Relaxed structures from a DFT study of the gas-phase ligand exchange WBr5 + Si2H6 → WHBr4 + SiH3SiH2Br

They can include metastable forms and fragments. Learned potentials proposed many of the starting structures.

The products' complex (5 Br, 6 H, 2 Si and 1 W atoms, doublet), relaxed in ωB97X-D3(BJ):
14
pbc="F F F"
W -0.422 2.105 -0.615
Br -0.749 1.311 -2.889
Br 1.887 0.563 -0.519
Br 1.335 3.736 -0.831
Br -2.438 3.375 -0.67
Br -0.576 1.802 1.799
Si 0.976 -1.512 -0.501
H 2.167 -2.392 -0.574
H -0.697 0.458 -0.43
H 0.195 -1.606 -1.753
Si -0.242 -1.869 1.451
H -1.586 -1.256 1.372
H 0.527 -1.366 2.613
H -0.378 -3.349 1.548
